Relaxed structures from a DFT study of the (11-26)[1-100] symmetric tilt grain boundary in hcp Os

They can include metastable forms and reference structures, such as a clean host or a free molecule. Learned potentials proposed many of the starting structures, and made any amorphous part.

One form of the boundary (Os80), relaxed in r2SCAN:
80
Lattice="4.7424 0 0 0 9.2796 0 0 0 26.112" pbc="T T T"
Os 0.8 4.156 0.477
Os 1.571 8.796 0.477
Os 3.972 0.68 1.117
Os 3.142 5.319 1.117
Os 1.568 1.933 1.773
Os 0.803 6.573 1.773
Os 4 3.11 2.371
Os 3.114 7.75 2.371
Os 1.542 4.374 3.061
Os 0.83 9.014 3.061
Os 3.14 0.92 3.593
Os 3.973 5.56 3.593
Os 0.85 2.158 4.355
Os 1.521 6.798 4.355
Os 3.176 3.36 4.808
Os 3.937 8 4.808
Os 3.858 1.08 6.053
Os 1.012 4.373 6.053
Os 3.256 5.72 6.053
Os 1.359 9.013 6.053
Os 3.176 3.36 7.299
Os 3.937 8 7.299
Os 0.85 2.158 7.752
Os 1.521 6.798 7.752
Os 3.14 0.92 8.514
Os 3.973 5.56 8.514
Os 1.542 4.374 9.045
Os 0.83 9.014 9.045
Os 4 3.11 9.735
Os 3.114 7.75 9.735
Os 1.568 1.933 10.333
Os 0.803 6.573 10.333
Os 3.972 0.68 10.989
Os 3.142 5.319 10.989
Os 0.8 4.156 11.629
Os 1.571 8.796 11.629
Os 3.162 2.902 12.255
Os 3.952 7.541 12.255
Os 0.791 1.738 12.907
Os 1.581 6.378 12.907
Os 3.171 0.484 13.533
Os 3.942 5.124 13.533
Os 1.6 3.96 14.173
Os 0.771 8.6 14.173
Os 3.939 2.707 14.829
Os 3.175 7.347 14.829
Os 1.629 1.53 15.427
Os 0.742 6.17 15.427
Os 3.913 0.266 16.117
Os 3.201 4.906 16.117
Os 0.769 3.72 16.649
Os 1.602 8.36 16.649
Os 3.221 2.481 17.411
Os 3.892 7.121 17.411
Os 0.805 1.28 17.864
Os 1.566 5.919 17.864
Os 3.383 0.266 19.109
Os 1.487 3.56 19.109
Os 3.73 4.906 19.109
Os 0.884 8.199 19.109
Os 0.805 1.28 20.355
Os 1.566 5.919 20.355
Os 3.221 2.481 20.808
Os 3.892 7.121 20.808
Os 0.769 3.72 21.57
Os 1.602 8.36 21.57
Os 3.913 0.266 22.101
Os 3.201 4.906 22.101
Os 1.629 1.53 22.791
Os 0.742 6.17 22.791
Os 3.939 2.707 23.389
Os 3.175 7.347 23.389
Os 1.6 3.96 24.045
Os 0.771 8.6 24.045
Os 3.171 0.484 24.685
Os 3.942 5.124 24.685
Os 0.791 1.738 25.311
Os 1.581 6.378 25.311
Os 3.162 2.902 25.963
Os 3.952 7.541 25.963

One form of the boundary (Os76), relaxed in r2SCAN:
76
Lattice="4.7424 0 0 0 9.2796 0 0 0 24.8787" pbc="T T T"
Os 2.237 3.631 0.104
Os 3.011 8.252 0.127
Os 0.676 0.175 0.686
Os 4.57 4.803 0.76
Os 2.975 1.425 1.432
Os 2.245 6.058 1.391
Os 4.598 7.26 1.928
Os 0.684 2.609 1.965
Os 2.973 3.835 2.732
Os 2.284 8.428 2.701
Os 4.587 0.374 3.128
Os 0.609 4.993 3.225
Os 2.227 1.523 4.095
Os 4.649 2.756 4.42
Os 4.139 7.437 4.431
Os 1.86 6.409 4.898
Os 4.043 5.016 5.538
Os 0.15 0.443 5.628
Os 1.751 3.869 6.117
Os 2.488 8.614 6.144
Os 0.2 7.257 6.843
Os 4.05 2.633 6.888
Os 2.524 6.099 7.425
Os 1.741 1.481 7.455
Os 4.07 0.21 8.094
Os 0.154 4.854 8.05
Os 2.494 3.673 8.693
Os 1.738 8.311 8.714
Os 4.088 7.057 9.344
Os 0.145 2.446 9.374
Os 2.496 1.241 10.002
Os 1.724 5.884 9.997
Os 0.149 0.029 10.633
Os 4.089 4.669 10.618
Os 1.725 3.455 11.271
Os 2.498 8.084 11.274
Os 4.075 2.252 11.873
Os 0.16 6.896 11.929
Os 2.506 5.648 12.543
Os 1.732 1.028 12.567
Os 4.067 9.105 13.125
Os 0.173 4.477 13.199
Os 2.497 3.222 13.831
Os 1.767 7.854 13.872
Os 0.144 2.02 14.368
Os 4.058 6.671 14.405
Os 2.458 0.852 15.14
Os 1.77 5.445 15.171
Os 0.156 8.906 15.567
Os 4.133 4.286 15.664
Os 2.516 7.757 16.535
Os 0.603 1.843 16.871
Os 0.094 6.524 16.86
Os 2.882 2.87 17.337
Os 0.699 4.263 17.977
Os 4.593 8.837 18.068
Os 2.255 0.665 18.583
Os 2.992 5.411 18.557
Os 4.542 2.022 19.282
Os 0.693 6.646 19.328
Os 2.218 3.18 19.864
Os 3.001 7.799 19.894
Os 4.588 4.426 20.49
Os 0.673 9.07 20.533
Os 2.249 5.606 21.133
Os 3.005 0.969 21.154
Os 0.654 2.223 21.784
Os 4.597 6.834 21.813
Os 3.019 3.395 22.436
Os 2.247 8.038 22.441
Os 0.654 4.61 23.058
Os 4.594 9.251 23.072
Os 2.245 1.196 23.714
Os 3.017 5.825 23.71
Os 0.668 7.028 24.312
Os 4.582 2.383 24.368

One form of the boundary (Os76), relaxed in r2SCAN:
76
Lattice="4.7424 0 0 0 9.2796 0 0 0 24.9173" pbc="T T T"
Os 0.419 2.418 0.589
Os 4.342 7.065 0.606
Os 2.737 3.658 1.268
Os 1.984 8.299 1.262
Os 0.414 4.834 1.845
Os 4.31 0.175 1.894
Os 1.993 1.456 2.533
Os 2.747 6.098 2.498
Os 4.335 2.626 3.059
Os 0.439 7.224 3.135
Os 2.685 8.524 3.92
Os 2.126 3.543 4.311
Os 4.32 5.001 4.285
Os 0.341 0.386 4.358
Os 2.033 6.174 5.08
Os 4.36 2.747 5.574
Os 4.36 7.387 5.564
Os 2.033 1.534 6.059
Os 0.341 5.026 6.78
Os 2.126 8.183 6.828
Os 4.32 0.361 6.854
Os 2.685 3.885 7.219
Os 0.439 2.585 8.004
Os 4.335 7.266 8.08
Os 2.747 1.458 8.641
Os 1.993 6.095 8.606
Os 4.31 4.814 9.245
Os 0.414 0.194 9.293
Os 1.984 3.659 9.877
Os 2.737 8.297 9.871
Os 4.342 2.426 10.533
Os 0.419 7.058 10.549
Os 1.984 1.21 11.156
Os 2.752 5.85 11.151
Os 4.339 0.003 11.805
Os 0.403 4.637 11.792
Os 2.759 3.43 12.441
Os 1.991 8.069 12.446
Os 4.323 6.862 13.048
Os 0.4 2.214 13.064
Os 2.758 0.981 13.72
Os 2.006 5.622 13.726
Os 4.328 4.446 14.304
Os 0.432 9.105 14.352
Os 1.996 3.182 14.956
Os 2.749 7.824 14.991
Os 0.408 6.654 15.517
Os 4.303 2.055 15.594
Os 2.057 0.755 16.379
Os 0.422 4.278 16.743
Os 2.616 5.737 16.77
Os 4.401 8.894 16.817
Os 2.709 3.105 17.538
Os 0.382 1.893 18.023
Os 0.382 6.533 18.033
Os 2.709 7.745 18.518
Os 4.401 4.254 19.239
Os 2.616 1.097 19.286
Os 0.422 8.918 19.313
Os 2.057 5.395 19.677
Os 0.408 2.014 20.538
Os 4.303 6.695 20.462
Os 2.749 3.184 21.064
Os 1.996 7.822 21.1
Os 0.432 4.465 21.704
Os 4.328 9.086 21.752
Os 2.006 0.982 22.33
Os 2.758 5.621 22.335
Os 4.323 2.222 23.008
Os 0.4 6.854 22.991
Os 1.991 3.429 23.61
Os 2.759 8.07 23.615
Os 4.339 4.643 24.251
Os 0.403 9.277 24.264
Os 2.752 1.21 24.905
Os 1.984 5.849 24.9

The cleaved cell (Os80), relaxed in r2SCAN:
80
Lattice="4.7424 0 0 0 9.2796 0 0 0 39.112" pbc="T T F"
Os 3.159 3.241 7.175
Os 3.96 7.881 7.175
Os 0.835 2.2 7.699
Os 1.542 6.84 7.699
Os 3.177 0.937 8.25
Os 3.942 5.576 8.25
Os 1.564 4.411 8.843
Os 0.812 9.05 8.843
Os 3.978 3.123 9.55
Os 3.141 7.762 9.55
Os 1.593 1.923 10.161
Os 0.784 6.563 10.161
Os 3.969 0.703 10.805
Os 3.15 5.343 10.805
Os 0.801 4.153 11.423
Os 1.575 8.793 11.423
Os 3.166 2.902 12.065
Os 3.953 7.542 12.065
Os 0.789 1.735 12.722
Os 1.587 6.375 12.722
Os 3.173 0.484 13.34
Os 3.946 5.124 13.34
Os 1.6 3.963 13.981
Os 0.777 8.603 13.981
Os 3.945 2.711 14.645
Os 3.174 7.351 14.645
Os 1.63 1.538 15.238
Os 0.747 6.178 15.238
Os 3.917 0.267 15.923
Os 3.202 4.907 15.923
Os 0.77 3.724 16.466
Os 1.606 8.363 16.466
Os 3.223 2.479 17.215
Os 3.896 7.119 17.215
Os 0.803 1.281 17.671
Os 1.573 5.921 17.671
Os 3.379 0.261 18.915
Os 1.495 3.56 18.921
Os 3.74 4.901 18.915
Os 0.882 8.199 18.921
Os 0.806 1.281 20.16
Os 1.571 5.921 20.16
Os 3.225 2.473 20.617
Os 3.894 7.113 20.617
Os 0.771 3.718 21.379
Os 1.606 8.357 21.379
Os 3.918 0.257 21.909
Os 3.201 4.896 21.909
Os 1.629 1.523 22.6
Os 0.748 6.163 22.6
Os 3.944 2.697 23.2
Os 3.175 7.337 23.2
Os 1.6 3.957 23.847
Os 0.777 8.597 23.847
Os 3.174 0.484 24.484
Os 3.945 5.124 24.484
Os 0.79 1.726 25.126
Os 1.586 6.365 25.126
Os 3.165 2.901 25.769
Os 3.954 7.54 25.769
Os 0.794 4.137 26.39
Os 1.583 8.777 26.39
Os 3.957 0.68 27.04
Os 3.162 5.32 27.04
Os 1.573 1.922 27.689
Os 0.804 6.562 27.689
Os 3.969 3.113 28.308
Os 3.15 7.753 28.308
Os 1.592 4.336 28.945
Os 0.785 8.975 28.945
Os 3.143 0.898 29.555
Os 3.976 5.538 29.555
Os 0.812 2.184 30.273
Os 1.564 6.824 30.273
Os 3.175 3.349 30.854
Os 3.944 7.988 30.854
Os 0.833 4.615 31.411
Os 1.544 9.255 31.411
Os 3.955 1.005 31.937
Os 3.164 5.644 31.937
